Relaxed structures: Ti2In

In Ti2In, one Ti atom in 18 was replaced by V, Mn or Zr. All runs used one cell of 27 atoms, in which the atoms and the lattice relaxed.

Ti2In (I4/mmm), relaxed in PBEsol:
{"group": "I4/mmm", "cell": {"a": 3.308, "c": 9.819}, "sites": [["In", "2a", 0, 0, 0], ["Ti", "4e", 0, 0, 0.3256]]}

V substituting for Ti in Ti2In (I4/mmm), 1 in 18, spin-polarized, relaxed in PBEsol:
{"group": "I4mm", "cell": {"a": 9.93, "c": 9.732}, "sites": [["In", "2a", 0, 0, 0.6681], ["In", "8c", 0.1641, 0.1641, 0.1632], ["In", "8d", 0, 0.3323, 0.6686], ["Ti", "2a", 0, 0, 0.3422], ["Ti", "8c", 0.1655, 0.1655, 0.8441], ["Ti", "8c", 0.1668, 0.1668, 0.4932], ["Ti", "8d", 0, 0.3319, 0.3402], ["Ti", "8d", 0, 0.3364, 0.9925], ["V", "2a", 0, 0, 0.9825]]}

V substituting for Ti in Ti2In (I4/mmm), 1 in 18, spin-polarized, relaxed in HSE06 (doubtful):
{"group": "I4mm", "cell": {"a": 9.953, "c": 10.023}, "sites": [["In", "2a", 0, 0, 0.6596], ["In", "8c", 0.1616, 0.1616, 0.1675], ["In", "8d", 0, 0.3336, 0.666], ["Ti", "2a", 0, 0, 0.3543], ["Ti", "8c", 0.1663, 0.1663, 0.8416], ["Ti", "8c", 0.1715, 0.1715, 0.4915], ["Ti", "8d", 0, 0.3322, 0.9918], ["Ti", "8d", 0, 0.3345, 0.3437], ["V", "2a", 0, 0, 0.9781]]}

Mn substituting for Ti in Ti2In (I4/mmm), 1 in 18, relaxed in PBEsol:
{"group": "I4mm", "cell": {"a": 9.893, "c": 9.753}, "sites": [["In", "2a", 0, 0, 0.6597], ["In", "8c", 0.1618, 0.1618, 0.163], ["In", "8d", 0, 0.3292, 0.6705], ["Mn", "2a", 0, 0, 0.961], ["Ti", "2a", 0, 0, 0.346], ["Ti", "8c", 0.1581, 0.1581, 0.8495], ["Ti", "8c", 0.1699, 0.1699, 0.4919], ["Ti", "8d", 0, 0.3323, 0.3389], ["Ti", "8d", 0, 0.3386, 0.9946]]}

Mn substituting for Ti in Ti2In (I4/mmm), 1 in 18, relaxed in r2SCAN:
{"group": "I4mm", "cell": {"a": 9.933, "c": 9.928}, "sites": [["In", "2a", 0, 0, 0.6594], ["In", "8c", 0.1612, 0.1612, 0.1628], ["In", "8d", 0, 0.3294, 0.6708], ["Mn", "2a", 0, 0, 0.9575], ["Ti", "2a", 0, 0, 0.3477], ["Ti", "8c", 0.1579, 0.1579, 0.8488], ["Ti", "8c", 0.1703, 0.1703, 0.493], ["Ti", "8d", 0, 0.3321, 0.3385], ["Ti", "8d", 0, 0.3385, 0.995]]}

Mn substituting for Ti in Ti2In (I4/mmm), 1 in 18, relaxed in HSE06:
{"group": "I4mm", "cell": {"a": 9.811, "c": 10.126}, "sites": [["In", "2a", 0, 0, 0.658], ["In", "8c", 0.1603, 0.1603, 0.1633], ["In", "8d", 0, 0.33, 0.6708], ["Mn", "2a", 0, 0, 0.9532], ["Ti", "2a", 0, 0, 0.3516], ["Ti", "8c", 0.1576, 0.1576, 0.8482], ["Ti", "8c", 0.1718, 0.1718, 0.4934], ["Ti", "8d", 0, 0.3315, 0.339], ["Ti", "8d", 0, 0.3373, 0.9946]]}

Zr substituting for Ti in Ti2In (I4/mmm), 1 in 18, relaxed in PBEsol:
{"group": "I4mm", "cell": {"a": 9.977, "c": 9.856}, "sites": [["In", "2a", 0, 0, 0.6692], ["In", "8c", 0.1711, 0.1711, 0.1682], ["In", "8d", 0, 0.3323, 0.6665], ["Ti", "2a", 0, 0, 0.3368], ["Ti", "8c", 0.1649, 0.1649, 0.4909], ["Ti", "8c", 0.1686, 0.1686, 0.841], ["Ti", "8d", 0, 0.3336, 0.3402], ["Ti", "8d", 0, 0.3351, 0.9922], ["Zr", "2a", 0, 0, 0.9984]]}

Zr substituting for Ti in Ti2In (I4/mmm), 1 in 18, relaxed in r2SCAN:
{"group": "I4mm", "cell": {"a": 10.04, "c": 9.982}, "sites": [["In", "2a", 0, 0, 0.669], ["In", "8c", 0.1709, 0.1709, 0.1686], ["In", "8d", 0, 0.3325, 0.6664], ["Ti", "2a", 0, 0, 0.3371], ["Ti", "8c", 0.1652, 0.1652, 0.4914], ["Ti", "8c", 0.1686, 0.1686, 0.8402], ["Ti", "8d", 0, 0.3336, 0.3399], ["Ti", "8d", 0, 0.3348, 0.9924], ["Zr", "2a", 0, 0, 0.9986]]}

Zr substituting for Ti in Ti2In (I4/mmm), 1 in 18, relaxed in HSE06 (doubtful: it relaxed to a cell whose proportions differ from the given one's by over 8%):
{"group": "I4mm", "cell": {"a": 9.743, "c": 10.595}, "sites": [["In", "2a", 0, 0, 0.7062], ["In", "8c", 0.1742, 0.1742, 0.1458], ["In", "8d", 0, 0.3351, 0.6784], ["Ti", "2a", 0, 0, 0.3177], ["Ti", "8c", 0.1476, 0.1476, 0.5008], ["Ti", "8c", 0.184, 0.184, 0.8505], ["Ti", "8d", 0, 0.3156, 0.3386], ["Ti", "8d", 0, 0.3501, 0.9829], ["Zr", "2a", 0, 0, 0.9882]]}
